Relaxed structures: I-42d CuGaS2(101) on Pnnm OsP2(010)

2 cells of CuGaS2(101) on 4 of OsP2(010), with [010] along [100]; the film is strained by −0.1% and −4.1% in the plane and +2.4% along its normal. The learned potential PET-MAD placed the film on the substrate, for up to three pairs of terminations. DFT then relaxed up to 6 Å on each side of the interface, with the rest of the substrate held and the rest of the film rigid, and the same atoms of each slab alone.

The interface (20 Cu, 20 Ga, 32 Os, 64 P and 40 S atoms), relaxed in r2SCAN+rVV10:
176
Lattice="0 5.088 0 -11.7249 0 0 0 0 60.48" pbc="T T F"
P -8.794 4.272 6.869
P -5.863 4.272 6.869
P -2.932 4.272 6.869
P -0.001 4.272 6.869
Os -10.262 2.612 7.73
Os -7.331 2.612 7.73
Os -4.4 2.612 7.73
Os -1.469 2.612 7.73
P -8.793 0.875 8.357
P -5.862 0.875 8.357
P -2.931 0.875 8.357
P 0 0.875 8.357
P -10.258 3.369 9.819
P -7.326 3.369 9.819
P -4.395 3.369 9.819
P -1.464 3.369 9.819
Os -8.793 0.004 10.575
Os -5.862 0.004 10.575
Os -2.931 0.004 10.575
Os 0.001 0.004 10.575
P -10.257 1.694 11.311
P -7.326 1.694 11.311
P -4.394 1.694 11.311
P -1.463 1.694 11.311
P -8.794 4.26 12.762
P -5.862 4.26 12.762
P -2.931 4.26 12.762
P 0 4.26 12.762
Os -10.259 2.544 13.51
Os -7.328 2.544 13.51
Os -4.397 2.544 13.51
Os -1.466 2.544 13.51
P -8.794 0.828 14.259
P -5.862 0.828 14.259
P -2.931 0.828 14.259
P 0 0.828 14.259
P -10.259 3.372 15.709
P -7.328 3.372 15.709
P -4.397 3.372 15.709
P -1.466 3.372 15.709
Os -8.794 0 16.458
Os -5.862 0 16.458
Os -2.931 0 16.458
Os 0 0 16.458
P -10.259 1.716 17.206
P -7.328 1.716 17.206
P -4.397 1.716 17.206
P -1.466 1.716 17.206
P -8.794 4.26 18.657
P -5.862 4.26 18.657
P -2.931 4.26 18.657
P 0 4.26 18.657
Os -10.259 2.544 19.405
Os -7.328 2.544 19.405
Os -4.397 2.544 19.405
Os -1.466 2.544 19.405
P -8.794 0.828 20.153
P -5.862 0.828 20.153
P -2.931 0.828 20.153
P 0 0.828 20.153
P -10.259 3.372 21.604
P -7.328 3.372 21.604
P -4.397 3.372 21.604
P -1.466 3.372 21.604
Os -8.794 0 22.352
Os -5.862 0 22.352
Os -2.931 0 22.352
Os 0 0 22.352
P -10.259 1.716 23.101
P -7.328 1.716 23.101
P -4.397 1.716 23.101
P -1.466 1.716 23.101
P 0 4.241 24.518
P -8.793 4.247 24.553
P -5.855 4.249 24.574
P -2.933 4.269 24.558
Os -10.261 2.534 25.266
Os -7.32 2.548 25.34
Os -4.379 2.546 25.318
Os -1.479 2.552 25.264
P -0.015 0.816 26
P -8.814 0.828 26.058
P -5.836 0.84 26.092
P -2.923 0.838 26.082
P -10.308 3.376 27.427
P -1.444 3.439 27.415
P -4.327 3.419 27.52
P -7.364 3.574 27.542
Os -11.713 0.022 28.107
Os -8.995 0.07 28.166
Os -5.679 0.057 28.202
Os -2.854 0.093 28.264
P -7.445 1.693 28.784
P -1.33 1.797 28.879
P -10.514 1.873 28.98
P -4.287 1.803 29.078
Cu -0.277 3.304 30.267
Cu -5.907 1.24 30.584
S -2.336 4.326 30.631
Cu -10.36 0.197 30.727
S -8.109 1.832 30.848
Cu -4.07 2.889 31.06
S -5.673 4.439 31.858
S -11.652 1.778 32.025
Ga -1.783 0.536 32.426
Ga -7.526 3.277 32.508
S -9.398 4.487 32.931
S -3.469 1.925 33.089
Ga -5.207 0.638 33.717
Ga -11.078 3.136 33.731
S -7.01 1.915 34.283
S -1.146 4.428 34.286
Cu -8.772 0.57 34.813
Cu -2.896 3.157 34.898
S -10.513 1.868 35.522
S -4.679 4.424 35.503
Cu -0.596 0.611 36.087
Cu -6.458 3.155 36.087
S -2.351 1.912 36.706
S -8.213 4.455 36.706
Ga -4.126 0.625 37.299
Ga -9.989 3.169 37.299
S -5.885 1.929 37.912
S -0.023 4.473 37.912
Ga -7.644 0.623 38.524
Ga -1.782 3.167 38.524
S -9.418 1.911 39.116
S -3.555 4.455 39.116
Cu -11.173 0.613 39.735
Cu -5.311 3.157 39.735
S -1.221 1.894 40.332
S -7.084 4.438 40.332
Cu -2.994 0.611 40.93
Cu -8.856 3.155 40.93
S -4.749 1.912 41.549
S -10.611 4.455 41.549
Ga -6.525 0.625 42.142
Ga -0.662 3.169 42.142
S -8.284 1.929 42.755
S -2.421 4.473 42.755
Ga -10.043 0.623 43.367
Ga -4.18 3.167 43.367
S -0.091 1.911 43.959
S -5.954 4.455 43.959
Cu -1.847 0.613 44.578
Cu -7.709 3.157 44.578
S -3.619 1.894 45.176
S -9.482 4.438 45.176
Cu -5.392 0.611 45.773
Cu -11.255 3.155 45.773
S -7.147 1.912 46.392
S -1.285 4.455 46.392
Ga -8.923 0.625 46.985
Ga -3.061 3.169 46.985
S -10.682 1.929 47.598
S -4.82 4.473 47.598
Ga -0.716 0.623 48.211
Ga -6.579 3.167 48.211
S -2.49 1.91 48.797
S -8.353 4.454 48.797
Cu -4.285 0.667 49.416
Cu -10.147 3.211 49.416
S -6.069 1.906 50.034
S -0.206 4.45 50.034
Cu -7.773 0.497 50.688
Cu -1.911 3.041 50.688
S -9.575 1.831 51.127
S -3.713 4.375 51.127
Ga -11.408 0.633 51.895
Ga -5.545 3.177 51.895
Ga -3.281 0.993 52.484
Ga -9.143 3.537 52.484
S -1.326 2.002 52.621
S -7.188 4.545 52.621
S -4.89 1.909 53.619
S -10.752 4.453 53.619

The strained slab of I-42d CuGaS2(101) alone (20 Cu, 20 Ga and 40 S atoms), relaxed in r2SCAN+rVV10:
80
Lattice="0 5.088 0 -11.7249 0 0 0 0 38.4" pbc="T T F"
S -8.208 2.386 7.562
S -2.345 4.93 7.562
Cu -6.869 0.846 8.092
Cu -1.006 3.39 8.092
Cu -9.463 1.025 8.777
Cu -3.601 3.569 8.777
S -11.546 1.946 9.113
S -5.683 4.49 9.113
Ga -1.69 0.645 9.571
Ga -7.552 3.189 9.572
S -3.392 2.01 10.323
S -9.254 4.554 10.323
Ga -5.195 0.743 10.923
Ga -11.057 3.287 10.923
S -6.964 2.035 11.487
S -1.101 4.579 11.487
Cu -8.706 0.739 12.12
Cu -2.844 3.283 12.12
S -10.497 2.001 12.718
S -4.635 4.545 12.718
Cu -0.56 0.726 13.308
Cu -6.422 3.27 13.308
S -2.315 2.026 13.927
S -8.178 4.57 13.927
Ga -4.091 0.739 14.52
Ga -9.953 3.283 14.52
S -5.85 2.043 15.133
S -11.712 4.587 15.133
Ga -7.609 0.737 15.745
Ga -1.746 3.281 15.745
S -9.382 2.026 16.337
S -3.52 4.57 16.337
Cu -11.138 0.727 16.956
Cu -5.275 3.271 16.956
S -1.185 2.008 17.553
S -7.048 4.552 17.553
Cu -2.958 0.726 18.151
Cu -8.821 3.27 18.151
S -4.713 2.026 18.77
S -10.576 4.57 18.77
Ga -6.489 0.739 19.363
Ga -0.627 3.283 19.363
S -8.248 2.043 19.976
S -2.386 4.587 19.976
Ga -10.007 0.737 20.588
Ga -4.145 3.281 20.588
S -0.056 2.026 21.18
S -5.918 4.57 21.18
Cu -1.811 0.727 21.799
Cu -7.673 3.271 21.799
S -3.584 2.008 22.397
S -9.446 4.552 22.397
Cu -5.357 0.726 22.994
Cu -11.219 3.27 22.994
S -7.112 2.026 23.613
S -1.249 4.57 23.613
Ga -8.887 0.739 24.206
Ga -3.025 3.283 24.206
S -10.646 2.043 24.819
S -4.784 4.587 24.819
Ga -0.681 0.737 25.432
Ga -6.543 3.281 25.432
S -2.455 2.025 26.018
S -8.317 4.569 26.018
Cu -4.249 0.781 26.637
Cu -10.112 3.325 26.637
S -6.033 2.021 27.255
S -0.171 4.564 27.255
Cu -7.738 0.612 27.909
Cu -1.875 3.156 27.909
S -9.54 1.945 28.348
S -3.677 4.489 28.348
Ga -11.372 0.747 29.116
Ga -5.51 3.291 29.116
Ga -3.245 1.107 29.705
Ga -9.107 3.651 29.705
S -1.29 2.116 29.842
S -7.153 4.66 29.842
S -4.854 2.023 30.84
S -10.717 4.567 30.84

The interface (20 Cu, 20 Ga, 32 Os, 64 P and 40 S atoms), relaxed in r2SCAN+rVV10:
176
Lattice="0 5.088 0 -11.7249 0 0 0 0 60.48" pbc="T T F"
P -8.794 4.272 6.91
P -5.863 4.272 6.91
P -2.932 4.272 6.91
P -0.001 4.272 6.91
Os -10.262 2.612 7.771
Os -7.331 2.612 7.771
Os -4.4 2.612 7.771
Os -1.469 2.612 7.771
P -8.793 0.875 8.398
P -5.862 0.875 8.398
P -2.931 0.875 8.398
P 0 0.875 8.398
P -10.258 3.369 9.86
P -7.326 3.369 9.86
P -4.395 3.369 9.86
P -1.464 3.369 9.86
Os -8.793 0.004 10.617
Os -5.862 0.004 10.617
Os -2.931 0.004 10.617
Os 0.001 0.004 10.617
P -10.257 1.694 11.352
P -7.326 1.694 11.352
P -4.394 1.694 11.352
P -1.463 1.694 11.352
P -8.794 4.26 12.803
P -5.862 4.26 12.803
P -2.931 4.26 12.803
P 0 4.26 12.803
Os -10.259 2.544 13.551
Os -7.328 2.544 13.551
Os -4.397 2.544 13.551
Os -1.466 2.544 13.551
P -8.794 0.828 14.3
P -5.862 0.828 14.3
P -2.931 0.828 14.3
P 0 0.828 14.3
P -10.259 3.372 15.75
P -7.328 3.372 15.75
P -4.397 3.372 15.75
P -1.466 3.372 15.75
Os -8.794 0 16.499
Os -5.862 0 16.499
Os -2.931 0 16.499
Os 0 0 16.499
P -10.259 1.716 17.247
P -7.328 1.716 17.247
P -4.397 1.716 17.247
P -1.466 1.716 17.247
P -8.794 4.26 18.698
P -5.862 4.26 18.698
P -2.931 4.26 18.698
P 0 4.26 18.698
Os -10.259 2.544 19.446
Os -7.328 2.544 19.446
Os -4.397 2.544 19.446
Os -1.466 2.544 19.446
P -8.794 0.828 20.194
P -5.862 0.828 20.194
P -2.931 0.828 20.194
P 0 0.828 20.194
P -10.259 3.372 21.645
P -7.328 3.372 21.645
P -4.397 3.372 21.645
P -1.466 3.372 21.645
Os -8.794 0 22.393
Os -5.862 0 22.393
Os -2.931 0 22.393
Os 0 0 22.393
P -10.259 1.716 23.142
P -7.328 1.716 23.142
P -4.397 1.716 23.142
P -1.466 1.716 23.142
P -2.939 4.247 24.608
P 0.001 4.236 24.553
P -8.779 4.254 24.586
P -5.859 4.258 24.625
Os -10.246 2.542 25.288
Os -1.454 2.536 25.317
Os -7.333 2.538 25.365
Os -4.405 2.546 25.376
P -11.714 0.823 26.012
P -8.788 0.827 26.087
P -2.903 0.827 26.127
P -5.89 0.829 26.159
P -10.259 3.424 27.403
P -1.369 3.397 27.494
P -7.41 3.421 27.61
P -4.374 3.513 27.609
Os -11.64 0.059 28.089
Os -8.92 0.089 28.243
Os -2.629 0.062 28.22
Os -6.104 0.034 28.39
P -4.334 1.552 28.8
P -10.299 1.867 28.911
P -7.481 1.694 29.01
P -1.316 1.792 28.963
S -10.145 4.637 30.396
Ga -5.887 4.101 30.636
S -4.063 2.501 30.672
Ga -0.04 1.261 30.926
S -7.542 2.357 31.248
S -1.773 4.801 31.378
Ga -9.409 3.437 32.129
Ga -3.477 0.921 32.219
S -5.306 4.813 32.764
S -11.179 2.262 32.858
Cu -7.049 1.106 33.121
Cu -1.242 3.62 33.232
S -8.765 4.812 33.844
S -2.946 2.292 33.953
Cu -4.761 3.515 34.533
Cu -10.555 0.915 34.557
S -6.535 2.234 35.082
S -0.646 4.787 35.117
Ga -2.399 1.003 35.727
Ga -8.269 3.561 35.699
S -10.029 2.243 36.322
S -4.166 4.787 36.322
Ga -5.925 1.005 36.934
Ga -0.063 3.549 36.934
S -1.837 2.26 37.525
S -7.699 4.804 37.525
Cu -9.454 1.015 38.145
Cu -3.592 3.559 38.145
S -5.365 2.278 38.742
S -11.227 4.822 38.742
Cu -1.275 1.016 39.34
Cu -7.137 3.56 39.34
S -8.893 2.26 39.958
S -3.03 4.804 39.958
Ga -4.806 1.003 40.551
Ga -10.668 3.547 40.551
S -0.702 2.243 41.165
S -6.565 4.787 41.165
Ga -8.324 1.005 41.777
Ga -2.461 3.549 41.777
S -4.235 2.26 42.369
S -10.097 4.804 42.369
Cu -0.128 1.015 42.988
Cu -5.99 3.559 42.988
S -7.763 2.278 43.585
S -1.901 4.822 43.585
Cu -3.673 1.016 44.183
Cu -9.536 3.56 44.183
S -11.291 2.26 44.802
S -5.429 4.804 44.802
Ga -7.204 1.003 45.395
Ga -1.342 3.547 45.395
S -3.101 2.243 46.008
S -8.963 4.787 46.008
Ga -10.722 1.005 46.62
Ga -4.86 3.549 46.62
S -6.633 2.26 47.212
S -0.771 4.804 47.212
Cu -2.526 1.015 47.831
Cu -8.389 3.559 47.831
S -10.162 2.278 48.428
S -4.299 4.822 48.428
Cu -6.085 1.002 49.013
Cu -0.223 3.546 49.013
S -1.972 2.251 49.653
S -7.834 4.795 49.653
Ga -9.607 0.99 50.226
Ga -3.745 3.534 50.226
S -5.546 2.268 50.817
S -11.409 4.812 50.817
Ga -1.394 1.08 51.57
Ga -7.256 3.624 51.57
S -9.145 2.347 52.017
S -3.282 4.891 52.017
Cu -5.371 0.698 52.368
Cu -11.233 3.242 52.368
Cu -7.957 0.892 53.012
Cu -2.095 3.436 53.012
S -0.77 1.895 53.582
S -6.632 4.439 53.582

The strained slab of I-42d CuGaS2(101) alone (20 Cu, 20 Ga and 40 S atoms), relaxed in r2SCAN+rVV10:
80
Lattice="0 5.088 0 -11.7249 0 0 0 0 38.4" pbc="T T F"
S -4.057 2.261 7.551
S -9.919 4.805 7.551
S -7.62 2.172 8.572
S -1.758 4.717 8.573
Ga -11.531 0.644 8.676
Ga -5.669 3.188 8.676
Ga -3.4 1.004 9.278
Ga -9.262 3.548 9.278
S -11.093 2.337 10.042
S -5.231 4.881 10.042
Cu -7.036 1.102 10.492
Cu -1.173 3.646 10.492
S -2.886 2.268 11.139
S -8.749 4.811 11.139
Cu -10.526 0.987 11.766
Cu -4.663 3.531 11.766
S -6.449 2.263 12.378
S -0.587 4.807 12.378
Ga -2.359 1.014 12.964
Ga -8.222 3.558 12.964
S -9.976 2.242 13.582
S -4.113 4.786 13.582
Ga -5.872 1.004 14.194
Ga -0.01 3.548 14.194
S -1.784 2.26 14.786
S -7.646 4.804 14.786
Cu -9.401 1.014 15.405
Cu -3.539 3.558 15.405
S -5.312 2.277 16.002
S -11.174 4.821 16.002
Cu -1.222 1.016 16.6
Cu -7.084 3.56 16.6
S -8.839 2.26 17.219
S -2.977 4.804 17.219
Ga -4.753 1.002 17.812
Ga -10.615 3.546 17.812
S -0.649 2.242 18.425
S -6.512 4.786 18.425
Ga -8.271 1.004 19.037
Ga -2.408 3.548 19.037
S -4.182 2.26 19.629
S -10.044 4.804 19.629
Cu -0.075 1.014 20.248
Cu -5.937 3.558 20.248
S -7.71 2.277 20.846
S -1.848 4.821 20.846
Cu -3.62 1.016 21.443
Cu -9.483 3.56 21.443
S -11.238 2.26 22.062
S -5.375 4.804 22.062
Ga -7.151 1.002 22.655
Ga -1.289 3.546 22.655
S -3.048 2.242 23.268
S -8.91 4.786 23.268
Ga -10.669 1.004 23.881
Ga -4.807 3.548 23.881
S -6.58 2.26 24.472
S -0.718 4.804 24.472
Cu -2.473 1.014 25.091
Cu -8.336 3.558 25.091
S -10.108 2.277 25.689
S -4.246 4.821 25.689
Cu -6.032 1.002 26.274
Cu -0.17 3.546 26.274
S -1.919 2.25 26.913
S -7.781 4.794 26.913
Ga -9.554 0.989 27.486
Ga -3.692 3.533 27.486
S -5.493 2.268 28.077
S -11.356 4.812 28.077
Ga -1.341 1.079 28.831
Ga -7.203 3.623 28.831
S -9.092 2.347 29.277
S -3.229 4.891 29.277
Cu -5.317 0.698 29.628
Cu -11.18 3.242 29.628
Cu -7.904 0.892 30.272
Cu -2.042 3.436 30.272
S -0.717 1.895 30.843
S -6.579 4.439 30.843
